Relaxed crystal structures

Ag3Fe(AsO4)2 (C2/m), relaxed in r2SCAN+U:
{"group": "C2/m", "cell": {"a": 8.838, "b": 5.576, "c": 7.298, "beta": 93.94}, "sites": [["Ag", "2a", 0, 0, 0], ["Ag", "4i", 0.3266, 0, 0.8145], ["Fe", "2c", 0, 0, 0.5], ["As", "4i", 0.3421, 0, 0.3036], ["O", "4i", 0.2269, 0, 0.4777], ["O", "4i", 0.2416, 0, 0.0995], ["O", "8j", 0.0386, 0.2581, 0.6934]]}

Fe3O4 (C2/m), relaxed in r2SCAN+U:
{"group": "C2/m", "cell": {"a": 10.358, "b": 12.113, "c": 5.96, "beta": 125.8}, "sites": [["Fe", "4e", 0.25, 0.25, 0], ["Fe", "4i", 0.7267, 0, 0.9874], ["Fe", "4g", 0, 0.1209, 0], ["Fe", "4h", 0, 0.127, 0.5], ["Fe", "8j", 0.3708, 0.1305, 0.6147], ["O", "4i", 0.9724, 0, 0.2416], ["O", "4i", 0.4981, 0, 0.748], ["O", "8j", 1.0047, 0.2415, 0.2646], ["O", "8j", 0.7536, 0.1221, 0.7757], ["O", "8j", 0.7547, 0.121, 0.251]]}

Ag5Fe3O8 (R-3m), relaxed in r2SCAN+U:
{"group": "R-3m", "cell": {"a": 6.193, "c": 18.678}, "sites": [["Ag", "3a", 0, 0, 0], ["Ag", "9e", 0.5, 0, 0], ["Ag", "3b", 0, 0, 0.5], ["Fe", "9d", 0.5, 0, 0.5], ["O", "6c", 0, 0, 0.1116], ["O", "18h", 0.5105, 0.4895, 0.1108]]}

Ag4Fe3O7 (R-3), relaxed in r2SCAN+U:
{"group": "R-3", "cell": {"a": 8.13, "c": 18.68}, "sites": [["Ag", "3a", 0, 0, 0], ["Ag", "18f", 0.4259, 0.1398, 0.0008], ["Ag", "3b", 0, 0, 0.5], ["Fe", "18f", 0.4318, 0.1437, 0.5001], ["O", "6c", 0, 0, 0.1119], ["O", "18f", 0.4293, 0.1416, 0.1122], ["O", "18f", 0.5895, 0.8718, 0.1101]]}

Ag3Fe2O5 (C2/m), relaxed in r2SCAN+U:
{"group": "C2/m", "cell": {"a": 5.333, "b": 15.433, "c": 6.488, "beta": 106.09}, "sites": [["Ag", "2a", 0, 0, 0], ["Ag", "2d", 0, 0.5, 0.5], ["Ag", "4h", 0, 0.104, 0.5], ["Ag", "4h", 0, 0.3002, 0.5], ["Fe", "4g", 0, 0.203, 0], ["Fe", "4g", 0, 0.3992, 0], ["O", "4i", 0.417, 0, 0.1711], ["O", "8j", 0.3862, 0.1995, 0.164], ["O", "8j", 0.3813, 0.3913, 0.1683]]}

Ag3Fe2O5 (C2/m), relaxed in r2SCAN+U:
{"group": "C2/m", "cell": {"a": 12.56, "b": 3.033, "c": 14.244, "beta": 106.39}, "sites": [["Ag", "2a", 0, 0, 0], ["Ag", "2d", 0, 0.5, 0.5], ["Ag", "4i", 0.9171, 0, 0.3089], ["Ag", "4i", 0.3291, 0, 0.1199], ["Fe", "4i", 0.6285, 0, 0.2106], ["Fe", "4i", 0.2075, 0, 0.4041], ["O", "4i", 0.1793, 0, 0.1473], ["O", "4i", 0.7599, 0, 0.3337], ["O", "4i", 0.3434, 0, 0.5238], ["O", "4i", 0.9264, 0, 0.7162], ["O", "4i", 0.5184, 0, 0.9074]]}

Ag3Fe2O5 (P-1), relaxed in r2SCAN+U:
{"group": "P-1", "cell": {"a": 5.31, "b": 8.186, "c": 7.178, "alpha": 70.84, "beta": 104.15, "gamma": 71.07}, "sites": [["Ag", "1a", 0, 0, 0], ["Ag", "1b", 0, 0, 0.5], ["Ag", "2i", 0.6081, 0.799, 0.505], ["Ag", "2i", 0.7976, 0.4049, 0.4978], ["Fe", "2i", 0.7966, 0.406, -0.0006], ["Fe", "2i", 0.6005, 0.7997, 0.001], ["O", "2i", 0.4513, 0.931, 0.1735], ["O", "2i", 0.2191, 0.3334, 0.1616], ["O", "2i", 0.6175, 0.5359, 0.1636], ["O", "2i", 0.0238, 0.7152, 0.1698], ["O", "2i", 0.8056, 0.1501, 0.1685]]}
